Relaxed crystal structures

BaLa2CdSe5 (I4/mcm), relaxed in r2SCAN+rVV10:
{"group": "I4/mcm", "cell": {"a": 8.289, "c": 14.838}, "sites": [["Ba", "4a", 0, 0, 0.25], ["La", "8h", 0.1583, 0.6583, 0], ["Cd", "4b", 0, 0.5, 0.25], ["Se", "4c", 0, 0, 0], ["Se", "16l", 0.1585, 0.6585, 0.6318]]}

Lu2CdSe4 (Fd-3m), relaxed in r2SCAN+rVV10:
{"group": "Fd-3m", "origin": 2, "cell": {"a": 11.501}, "sites": [["Cd", "8a", 0.125, 0.125, 0.125], ["Lu", "16d", 0.5, 0.5, 0.5], ["Se", "32e", 0.2575, 0.2575, 0.2575]]}

Ca3CdSe4 (Pm-3m), relaxed in r2SCAN+rVV10:
{"group": "Pm-3m", "cell": {"a": 5.851}, "sites": [["Cd", "1a", 0, 0, 0], ["Ca", "3c", 0, 0.5, 0.5], ["Se", "1b", 0.5, 0.5, 0.5], ["Se", "3d", 0.5, 0, 0]]}

Y8MgCd3Se16 (P-4m2), relaxed in r2SCAN+rVV10:
{"group": "P-4m2", "cell": {"a": 8.246, "c": 11.648}, "sites": [["Mg", "1a", 0, 0, 0], ["Cd", "1c", 0.5, 0.5, 0.5], ["Cd", "2g", 0, 0.5, 0.2503], ["Y", "4j", 0.2495, 0, 0.3735], ["Y", "4k", 0.2484, 0.5, 0.876], ["Se", "4j", 0.2582, 0, 0.1281], ["Se", "4j", 0.2382, 0, 0.6181], ["Se", "4k", 0.2374, 0.5, 0.6318], ["Se", "4k", 0.2634, 0.5, 0.1198]]}

Y2CdSe4 (Pnma), relaxed in r2SCAN+rVV10:
{"group": "Pnma", "cell": {"a": 14.086, "b": 8.195, "c": 6.825}, "sites": [["Y", "4a", 0, 0, 0], ["Y", "4c", 0.2653, 0.25, -0.0017], ["Cd", "4c", 0.0963, 0.25, 0.4124], ["Se", "4c", 0.0899, 0.25, 0.7883], ["Se", "4c", 0.4234, 0.25, 0.2535], ["Se", "8d", 0.1726, -0.0027, 0.2266]]}

Y2CdSe4 (Imma), relaxed in r2SCAN+rVV10:
{"group": "Imma", "cell": {"a": 8.181, "b": 8.214, "c": 11.125}, "sites": [["Cd", "4a", 0, 0, 0], ["Y", "4b", 0, 0, 0.5], ["Y", "4c", 0.25, 0.25, 0.25], ["Se", "8h", 0, 0.0073, 0.2464], ["Se", "8i", 0.2545, 0.25, -0.0067]]}
